Relaxed structures from a DFT study of CH2C(C)O adsorbed on Ru(10-11)

They can include metastable forms and reference structures, such as a clean host or a free molecule. Learned potentials proposed many of the starting structures, and made any amorphous part.

A slab (C3H2ORu56), relaxed in rev-vdW-DF2 with the first 28 atoms held:
62
Lattice="9.7555 0 0 -4.8777 9.4871 0 0 0 22.5" pbc="T T F"
Ru 3.493 0 6
Ru 8.371 1.355 6
Ru 3.493 2.711 6
Ru -1.385 4.066 6
Ru 3.493 5.421 6
Ru -1.385 6.777 6
Ru 3.493 8.132 6
Ru 0.866 0 6.343
Ru 5.743 1.355 6.343
Ru 0.866 2.711 6.343
Ru 5.744 4.066 6.343
Ru 0.866 5.421 6.343
Ru 5.744 6.777 6.343
Ru 0.866 8.132 6.343
Ru 7.241 0 8.058
Ru 2.363 1.355 8.058
Ru 7.241 2.711 8.058
Ru 2.363 4.066 8.058
Ru -2.515 5.421 8.058
Ru 2.363 6.777 8.058
Ru -2.515 8.132 8.058
Ru 4.614 0 8.401
Ru -0.264 1.355 8.401
Ru 4.614 2.711 8.401
Ru -0.264 4.066 8.401
Ru 4.614 5.421 8.401
Ru -0.264 6.777 8.401
Ru 4.614 8.132 8.401
Ru 1.234 2.711 10.12
Ru 6.094 4.079 10.136
Ru 6.1 6.776 10.128
Ru 1.212 0 10.152
Ru 6.092 1.367 10.153
Ru 1.235 5.422 10.162
Ru 1.219 8.134 10.159
Ru 8.342 0.01 10.483
Ru 3.47 1.349 10.486
Ru 8.349 2.725 10.482
Ru 3.471 4.07 10.48
Ru -1.399 5.445 10.484
Ru 3.48 6.791 10.474
Ru -1.409 8.12 10.512
Ru 5.012 0.028 12.136
Ru 0.126 1.355 12.134
Ru 5 2.727 12.147
Ru 5.022 5.422 12.125
Ru 5.005 8.137 12.138
Ru 0.144 4.069 12.198
Ru 0.187 6.795 12.238
Ru 2.334 0.025 12.421
Ru 7.215 1.369 12.422
Ru 2.325 2.715 12.42
Ru 2.43 5.401 12.44
Ru 2.386 8.185 12.436
Ru 7.233 4.014 12.482
Ru -2.544 6.813 12.515
C -1.124 5.234 13.306
C -0.977 6.349 14.241
C 0.365 6.846 14.456
O -2.065 7.021 14.545
H 1.1 6.1 14.783
H 0.444 7.812 14.963

A slab (C3H2ORu56), relaxed in rev-vdW-DF2 with the first 28 atoms held:
62
Lattice="9.7555 0 0 -4.8777 9.4871 0 0 0 22.5" pbc="T T F"
Ru 3.493 0 6
Ru 8.371 1.355 6
Ru 3.493 2.711 6
Ru -1.385 4.066 6
Ru 3.493 5.421 6
Ru -1.385 6.777 6
Ru 3.493 8.132 6
Ru 0.866 0 6.343
Ru 5.743 1.355 6.343
Ru 0.866 2.711 6.343
Ru 5.744 4.066 6.343
Ru 0.866 5.421 6.343
Ru 5.744 6.777 6.343
Ru 0.866 8.132 6.343
Ru 7.241 0 8.058
Ru 2.363 1.355 8.058
Ru 7.241 2.711 8.058
Ru 2.363 4.066 8.058
Ru -2.515 5.421 8.058
Ru 2.363 6.777 8.058
Ru -2.515 8.132 8.058
Ru 4.614 0 8.401
Ru -0.264 1.355 8.401
Ru 4.614 2.711 8.401
Ru -0.264 4.066 8.401
Ru 4.614 5.421 8.401
Ru -0.264 6.777 8.401
Ru 4.614 8.132 8.401
Ru 1.224 0 10.137
Ru 6.09 1.364 10.136
Ru 1.241 2.714 10.141
Ru 6.091 4.062 10.136
Ru 1.226 5.432 10.147
Ru 6.079 6.774 10.146
Ru 1.205 8.146 10.15
Ru 8.361 0.019 10.494
Ru 3.466 1.355 10.483
Ru -1.393 2.713 10.467
Ru 3.453 4.073 10.489
Ru -1.406 5.417 10.486
Ru 3.456 6.785 10.495
Ru -1.417 8.135 10.484
Ru 5.01 0.028 12.142
Ru 4.977 2.713 12.136
Ru 4.995 5.414 12.143
Ru 0.121 6.818 12.134
Ru 4.996 8.114 12.134
Ru 0.15 1.314 12.187
Ru 0.138 4.151 12.225
Ru 2.373 5.491 12.445
Ru -2.557 6.758 12.413
Ru 2.327 8.155 12.422
Ru -2.509 9.412 12.42
Ru 7.233 1.346 12.492
Ru 2.377 2.683 12.481
Ru 7.198 4.092 12.466
C -1.195 2.729 13.286
O 0.962 2.077 14.066
C -0.024 3.039 14.091
C 0.288 4.376 14.47
H -0.516 5.03 14.809
H 1.27 4.546 14.923

A slab (C3H2ORu56), relaxed in rev-vdW-DF2 with the first 28 atoms held:
62
Lattice="9.7555 0 0 -4.8777 9.4871 0 0 0 22.5" pbc="T T F"
Ru 3.493 0 6
Ru 8.371 1.355 6
Ru 3.493 2.711 6
Ru -1.385 4.066 6
Ru 3.493 5.421 6
Ru -1.385 6.777 6
Ru 3.493 8.132 6
Ru 0.866 0 6.343
Ru 5.743 1.355 6.343
Ru 0.866 2.711 6.343
Ru 5.744 4.066 6.343
Ru 0.866 5.421 6.343
Ru 5.744 6.777 6.343
Ru 0.866 8.132 6.343
Ru 7.241 0 8.058
Ru 2.363 1.355 8.058
Ru 7.241 2.711 8.058
Ru 2.363 4.066 8.058
Ru -2.515 5.421 8.058
Ru 2.363 6.777 8.058
Ru -2.515 8.132 8.058
Ru 4.614 0 8.401
Ru -0.264 1.355 8.401
Ru 4.614 2.711 8.401
Ru -0.264 4.066 8.401
Ru 4.614 5.421 8.401
Ru -0.264 6.777 8.401
Ru 4.614 8.132 8.401
Ru 1.233 2.718 10.129
Ru 6.101 6.783 10.146
Ru 1.236 8.143 10.122
Ru 1.213 0.003 10.15
Ru 6.092 1.367 10.152
Ru 6.105 4.074 10.156
Ru 1.232 5.429 10.159
Ru 8.35 0.024 10.482
Ru 3.466 1.347 10.485
Ru 8.352 2.725 10.502
Ru 3.487 4.071 10.476
Ru -1.419 5.42 10.478
Ru 3.494 6.788 10.48
Ru -1.402 8.125 10.497
Ru 5.001 0.005 12.136
Ru 0.126 1.365 12.144
Ru 4.985 2.705 12.142
Ru 4.996 5.432 12.141
Ru 0.15 4.101 12.208
Ru 0.159 6.763 12.204
Ru 4.978 8.151 12.15
Ru 2.328 0.029 12.417
Ru 7.207 1.336 12.421
Ru 2.332 2.72 12.42
Ru 2.405 5.428 12.432
Ru 2.33 8.143 12.422
Ru 7.248 4.006 12.51
Ru -2.508 6.848 12.523
C -1.006 5.452 13.301
C -2.006 5.509 14.373
O 7.074 4.389 14.549
C -2.485 6.796 14.77
H -1.744 7.554 15.031
H -3.429 6.831 15.316

A slab (C3H2ORu56), relaxed in rev-vdW-DF2 with the first 28 atoms held:
62
Lattice="9.7555 0 0 -4.8777 9.4871 0 0 0 22.5" pbc="T T F"
Ru 3.493 0 6
Ru 8.371 1.355 6
Ru 3.493 2.711 6
Ru -1.385 4.066 6
Ru 3.493 5.421 6
Ru -1.385 6.777 6
Ru 3.493 8.132 6
Ru 0.866 0 6.343
Ru 5.743 1.355 6.343
Ru 0.866 2.711 6.343
Ru 5.744 4.066 6.343
Ru 0.866 5.421 6.343
Ru 5.744 6.777 6.343
Ru 0.866 8.132 6.343
Ru 7.241 0 8.058
Ru 2.363 1.355 8.058
Ru 7.241 2.711 8.058
Ru 2.363 4.066 8.058
Ru -2.515 5.421 8.058
Ru 2.363 6.777 8.058
Ru -2.515 8.132 8.058
Ru 4.614 0 8.401
Ru -0.264 1.355 8.401
Ru 4.614 2.711 8.401
Ru -0.264 4.066 8.401
Ru 4.614 5.421 8.401
Ru -0.264 6.777 8.401
Ru 4.614 8.132 8.401
Ru 6.086 1.357 10.149
Ru 6.108 4.069 10.127
Ru 1.217 5.437 10.136
Ru 1.219 8.13 10.126
Ru 1.222 0.002 10.153
Ru 1.213 2.721 10.156
Ru 6.117 6.783 10.165
Ru 3.465 1.37 10.479
Ru 8.344 2.702 10.486
Ru 3.472 4.082 10.483
Ru -1.41 5.422 10.475
Ru 3.492 6.802 10.479
Ru -1.397 8.148 10.474
Ru 3.478 9.472 10.518
Ru 5 0.005 12.139
Ru 0.133 1.385 12.137
Ru 5 2.716 12.136
Ru 0.112 4.079 12.145
Ru 0.137 6.78 12.123
Ru 5.008 5.438 12.207
Ru 5.049 8.153 12.225
Ru 2.385 0.038 12.429
Ru 7.205 1.379 12.416
Ru 2.336 2.719 12.424
Ru 7.198 4.076 12.422
Ru -2.453 6.771 12.443
Ru 2.34 5.353 12.477
Ru 2.347 8.175 12.531
C 3.694 6.581 13.32
C 3.797 7.687 14.272
O 4.975 8.293 14.312
C 2.587 8.279 14.753
H 1.804 7.617 15.127
H 2.669 9.252 15.244

A slab (C3H2ORu56), relaxed in rev-vdW-DF2 with the first 28 atoms held:
62
Lattice="9.7555 0 0 -4.8777 9.4871 0 0 0 22.5" pbc="T T F"
Ru 3.493 0 6
Ru 8.371 1.355 6
Ru 3.493 2.711 6
Ru -1.385 4.066 6
Ru 3.493 5.421 6
Ru -1.385 6.777 6
Ru 3.493 8.132 6
Ru 0.866 0 6.343
Ru 5.743 1.355 6.343
Ru 0.866 2.711 6.343
Ru 5.744 4.066 6.343
Ru 0.866 5.421 6.343
Ru 5.744 6.777 6.343
Ru 0.866 8.132 6.343
Ru 7.241 0 8.058
Ru 2.363 1.355 8.058
Ru 7.241 2.711 8.058
Ru 2.363 4.066 8.058
Ru -2.515 5.421 8.058
Ru 2.363 6.777 8.058
Ru -2.515 8.132 8.058
Ru 4.614 0 8.401
Ru -0.264 1.355 8.401
Ru 4.614 2.711 8.401
Ru -0.264 4.066 8.401
Ru 4.614 5.421 8.401
Ru -0.264 6.777 8.401
Ru 4.614 8.132 8.401
Ru 6.133 1.344 10.108
Ru 6.105 4.07 10.146
Ru 1.221 8.13 10.135
Ru 1.208 0.012 10.152
Ru 1.242 2.73 10.181
Ru 1.226 5.424 10.156
Ru 6.102 6.787 10.156
Ru 8.364 0.001 10.487
Ru 3.459 1.365 10.474
Ru 8.349 2.715 10.476
Ru 3.466 4.083 10.49
Ru -1.426 5.424 10.486
Ru 3.475 6.776 10.494
Ru -1.41 8.145 10.483
Ru 0.159 1.39 12.142
Ru 5.017 2.584 12.118
Ru 0.081 4.069 12.138
Ru 0.142 6.773 12.131
Ru 5.019 8.186 12.142
Ru 0.135 9.481 12.118
Ru 5 5.58 12.279
Ru 2.35 0.032 12.428
Ru 7.261 1.288 12.418
Ru -2.475 6.865 12.438
Ru 2.328 8.132 12.411
Ru 2.387 2.714 12.531
Ru 7.213 4.058 12.511
Ru 2.304 5.474 12.499
C 5.402 3.878 13.505
O 3.057 4.252 14.055
C 4.374 4.649 14.139
C 4.719 5.99 14.497
H 3.924 6.674 14.806
H 5.696 6.155 14.955
